Relaxed surfaces of Mn3InN (Pm-3m)

Miller indices refer to the conventional cell with roughly a = 3.9 Å. A slab's termination, or an adsorbate's site, needn't be the most stable one. Unless it was free, the lattice is the bulk crystal's, which may come from another functional.

A (100) slab (6 In, 18 Mn and 6 N atoms), relaxed in PBEsol with the first 10 atoms held:
30
Lattice="5.3738 0 0 0 5.5013 0 0 0 23.9478" pbc="T T F"
Mn 1.343 1.186 11.013
Mn 4.03 1.186 11.013
N 0 2.562 11.013
Mn 1.343 3.937 11.013
Mn 4.03 3.937 11.013
N 2.687 5.312 11.013
Mn 0 2.499 12.935
In 2.687 2.499 12.935
In 0 5.249 12.935
Mn 2.687 5.249 12.935
N 0 2.653 7.049
N 2.687 5.403 7.049
Mn 1.34 1.27 7.157
Mn 4.034 1.27 7.157
Mn 1.347 4.02 7.157
Mn 4.027 4.02 7.157
In 2.687 2.622 9.088
Mn 0 2.658 9.072
In 0 5.373 9.088
Mn 2.687 5.409 9.072
N 0 2.454 14.825
N 2.687 5.204 14.825
Mn 1.351 1.064 14.858
Mn 4.023 1.064 14.858
Mn 1.336 3.815 14.858
Mn 4.037 3.815 14.858
Mn 0 2.261 16.722
Mn 2.687 5.012 16.722
In 2.687 2.326 16.995
In 0 5.077 16.995

A (111) slab (12 In, 36 Mn and 12 N atoms), relaxed in PBEsol:
60
Lattice="5.5013 0 0 0.2521 9.3785 0 0 0 27.5525" pbc="T T F"
N 0.002 0.02 7.381
In 5.545 3.13 7.912
In 2.894 7.751 7.972
Mn 1.325 0.735 8.35
Mn 4.11 0.697 8.266
Mn 2.808 3.115 8.27
Mn 1.501 5.448 8.289
Mn 5.636 7.853 8.283
Mn 4.13 5.395 8.386
N 5.569 6.213 9.349
N 2.723 1.514 9.393
Mn 1.309 2.272 10.43
Mn 4.191 6.952 10.445
Mn 2.859 9.309 10.425
Mn 4.079 2.268 10.497
In 2.743 4.612 10.513
Mn 5.508 4.629 10.451
Mn 1.422 6.974 10.497
In 5.618 9.308 10.508
N 5.446 3.052 11.56
N 2.815 7.734 11.552
In 2.616 1.465 12.66
Mn 5.375 1.481 12.68
Mn 1.312 3.813 12.678
Mn 4.071 3.806 12.679
Mn 2.746 6.172 12.678
In 5.491 6.157 12.666
Mn 1.447 8.5 12.68
Mn 4.181 8.504 12.672
N 2.685 4.584 13.772
N 5.562 9.273 13.772
Mn 1.19 0.665 14.871
Mn 3.924 0.668 14.863
Mn 2.625 2.996 14.865
In 5.381 3.012 14.877
Mn 1.3 5.363 14.864
Mn 4.059 5.356 14.866
In 2.755 7.704 14.883
Mn 5.497 7.687 14.863
N 2.557 1.434 15.991
N 5.426 6.117 15.984
Mn 3.949 2.195 17.047
In 2.628 4.556 17.031
Mn 1.291 6.901 17.047
In 5.507 9.239 17.035
Mn 1.18 2.216 17.098
Mn 5.364 4.54 17.092
Mn 4.062 6.896 17.113
Mn 2.764 9.238 17.119
N 5.303 2.956 18.195
N 2.648 7.655 18.151
Mn 1.241 3.773 19.158
Mn 4.046 8.434 19.193
Mn 5.236 1.316 19.26
Mn 3.869 3.72 19.254
Mn 2.563 6.053 19.273
Mn 1.261 8.472 19.278
In 2.477 1.417 19.571
In 5.327 6.038 19.631
N 5.368 9.148 20.162

A (310) slab (18 In, 54 Mn and 18 N atoms, net moment 0.3 μB), relaxed in PBEsol:
90
Lattice="7.6904 0 0 -0.3607 12.2395 0 0 0 25.2033" pbc="T T F"
Mn 5.745 3.006 7.345
In 3.95 10.946 7.427
In 7.021 11 7.43
Mn 1.622 9.766 7.473
N 1.849 4.949 7.715
N 5.697 4.921 7.658
Mn -0.021 4.846 7.808
Mn 3.745 4.824 7.787
Mn 5.664 6.66 8.386
Mn 1.642 12.229 8.354
Mn 5.745 0.653 8.483
Mn 1.814 6.65 8.458
In 0.188 2.221 8.709
In 3.626 2.258 8.708
N 1.733 8.488 8.883
N 5.586 8.494 8.933
Mn -0.221 8.574 8.988
Mn 3.69 8.583 8.966
Mn 1.845 4.221 9.523
Mn 5.673 4.237 9.553
Mn 1.733 10.226 9.74
Mn 5.548 10.276 9.658
In -0.101 6.041 10.2
In 3.756 6.052 10.191
Mn -0.252 12.047 10.173
Mn 3.591 12.113 10.187
N 5.511 12.091 10.218
N 1.698 12.039 10.289
Mn 1.963 1.67 10.741
Mn 5.827 1.7 10.758
Mn 1.752 7.887 10.818
Mn 5.635 7.893 10.791
Mn 0.011 3.515 11.311
N 1.917 3.55 11.307
Mn 3.833 3.504 11.319
N 5.771 3.525 11.31
In -0.188 9.672 11.465
In 3.68 9.66 11.459
Mn 1.872 5.363 11.971
Mn 5.711 5.353 11.963
Mn 5.527 11.478 12.048
Mn 1.715 11.501 12.095
In 0.082 1.056 12.59
In 3.943 1.081 12.61
Mn -0.106 7.183 12.607
N 1.83 7.19 12.597
Mn 3.769 7.196 12.59
N 5.677 7.188 12.6
Mn 1.948 2.876 13.105
Mn 5.827 2.899 13.152
Mn 1.79 9.014 13.228
Mn 5.642 9.025 13.237
In -0.018 4.718 13.743
In 3.851 4.704 13.736
N 1.746 10.827 13.894
Mn -0.169 10.874 13.881
Mn 3.652 10.863 13.89
N 5.582 10.853 13.89
Mn 5.889 0.437 14.442
Mn 1.913 6.489 14.382
Mn 5.718 6.484 14.41
Mn 2.062 0.468 14.46
N 1.966 2.34 14.912
Mn 0.073 2.263 15.014
Mn 3.916 2.33 15.028
N 5.845 2.285 14.983
In -0.093 8.324 15.009
In 3.765 8.336 15
Mn 5.805 4.1 15.546
Mn 1.929 4.152 15.462
Mn 5.679 10.141 15.647
Mn 1.818 10.157 15.678
Mn -0.027 5.792 16.24
Mn 3.883 5.8 16.215
N 1.932 5.887 16.328
N 5.766 5.884 16.269
In 0.038 12.119 16.493
In 3.478 12.156 16.491
Mn 5.971 1.484 16.717
Mn 1.85 7.727 16.741
Mn 2.025 2.147 16.845
Mn 5.69 7.717 16.815
Mn 3.684 9.53 17.393
Mn -0.082 9.551 17.414
N 1.814 9.427 17.485
N 5.657 9.456 17.542
Mn 2.047 4.602 17.724
In 4.337 3.37 17.778
In 7.408 3.424 17.777
Mn 5.609 11.371 17.857
